Relaxed surfaces of RhIrGe2 (Pmn21)

Miller indices refer to the conventional cell with roughly a = 3.4 Å, b = 5.6 Å, c = 6.3 Å. A slab's termination, or an adsorbate's site, needn't be the most stable one. Unless it was free, the lattice is the bulk crystal's, which may come from another functional.

A (101) slab (16 Ge, 8 Ir and 8 Rh atoms), relaxed in r2SCAN with the first 12 atoms held:
32
Lattice="5.6159 0 0 0 7.2102 0 0 0 25.416" pbc="T T F"
Rh 1.386 1.425 11.058
Rh 4.23 5.03 11.058
Ir 4.19 1.905 11.321
Ir 1.426 5.51 11.321
Ge 0.319 3.454 12.17
Ge 5.297 7.059 12.17
Ge 2.491 1.814 13.246
Ge 3.125 5.419 13.246
Rh 4.23 3.365 14.096
Rh 1.386 6.97 14.096
Ir 4.19 0.24 14.359
Ir 1.426 3.846 14.359
Ge 3.158 1.687 7.437
Ge 2.458 5.292 7.437
Rh 1.351 3.215 8.069
Rh 4.265 6.82 8.069
Ir 1.48 0.133 8.287
Ir 4.136 3.738 8.287
Ge 5.328 1.663 9.093
Ge 0.288 5.268 9.093
Ge 2.501 3.489 10.203
Ge 3.115 7.094 10.203
Ge 0.31 1.783 15.214
Ge 5.306 5.388 15.214
Ge 3.086 3.565 16.328
Ge 2.53 7.17 16.328
Rh 4.252 1.51 17.156
Rh 1.364 5.116 17.156
Ir 1.429 2.008 17.359
Ir 4.187 5.613 17.359
Ge 5.271 3.554 18.01
Ge 0.344 7.159 18.01

A (001) slab (12 Ge, 6 Ir and 6 Rh atoms), relaxed in r2SCAN with the first 12 atoms held:
24
Lattice="3.4641 0 0 0 5.6159 0 0 0 32.3893" pbc="T T F"
Ir 1.732 4.19 11.727
Ge 0 2.491 12.572
Ge 1.732 0.319 13.493
Rh 0 4.23 14.341
Ir 0 1.426 14.889
Ge 1.732 3.125 15.734
Ge 0 5.297 16.655
Rh 1.732 1.386 17.503
Ir 1.732 4.19 18.05
Ge 0 2.491 18.896
Ge 1.732 0.319 19.817
Rh 0 4.23 20.665
Ge 1.732 0.224 7.429
Rh 0 4.22 8.093
Ir 0 1.446 8.577
Ge 1.732 3.109 9.436
Ge 0 5.318 10.348
Rh 1.732 1.388 11.182
Ir 0 1.425 21.222
Ge 1.732 3.077 22.034
Ge 0 5.323 22.951
Rh 1.732 1.331 23.889
Ir 1.732 4.165 24.25
Ge 0 2.607 25.001

A (011) slab (12 Ge, 6 Ir and 6 Rh atoms), relaxed in r2SCAN with the first 10 atoms held:
24
Lattice="3.4641 0 0 0 8.4572 0 0 0 25.9246" pbc="T T F"
Ge 1.732 7.325 10.357
Ge 0 0.999 11.369
Ge 0 4.537 11.979
Ir 1.732 2.759 12.078
Ir 0 7.017 12.111
Rh 0 0.831 13.843
Rh 1.732 5.036 13.817
Ge 1.732 7.513 13.942
Ge 1.732 2.597 14.556
Ge 0 4.728 15.568
Ge 0 5.508 7.287
Ge 0 0.683 7.78
Ir 1.732 7.308 7.901
Ir 0 3.172 8.125
Rh 1.732 1.254 9.578
Ge 1.732 3.747 9.723
Rh 0 5.581 9.699
Ge 0 8.277 16.198
Ir 1.732 6.459 16.254
Ir 0 2.307 16.354
Rh 1.732 0.384 17.827
Rh 0 4.712 18.043
Ge 1.732 2.877 18.084
Ge 1.732 6.511 18.668

A (100) slab (12 Ge, 6 Ir and 6 Rh atoms), relaxed in r2SCAN:
24
Lattice="5.6159 0 0 0 6.3235 0 0 0 23.0003" pbc="T T F"
Ge 0.295 0.329 7.191
Ge 3.119 2.835 7.206
Rh 1.308 4.484 7.285
Ir 4.107 5.014 7.294
Ir 1.423 1.837 8.733
Rh 4.226 1.326 8.769
Ge 5.301 3.643 8.908
Ge 2.49 5.844 8.921
Ge 0.312 0.497 10.59
Ge 3.113 2.671 10.598
Rh 1.418 4.466 10.653
Ir 4.223 5.014 10.659
Rh 4.198 1.305 12.348
Ir 1.392 1.852 12.342
Ge 5.304 3.658 12.41
Ge 2.503 5.833 12.402
Ge 0.315 0.481 14.092
Ge 3.126 2.683 14.08
Rh 1.39 4.488 14.231
Ir 4.193 4.999 14.267
Rh 4.308 1.322 15.715
Ir 1.509 1.852 15.706
Ge 5.321 3.491 15.809
Ge 2.497 5.997 15.794
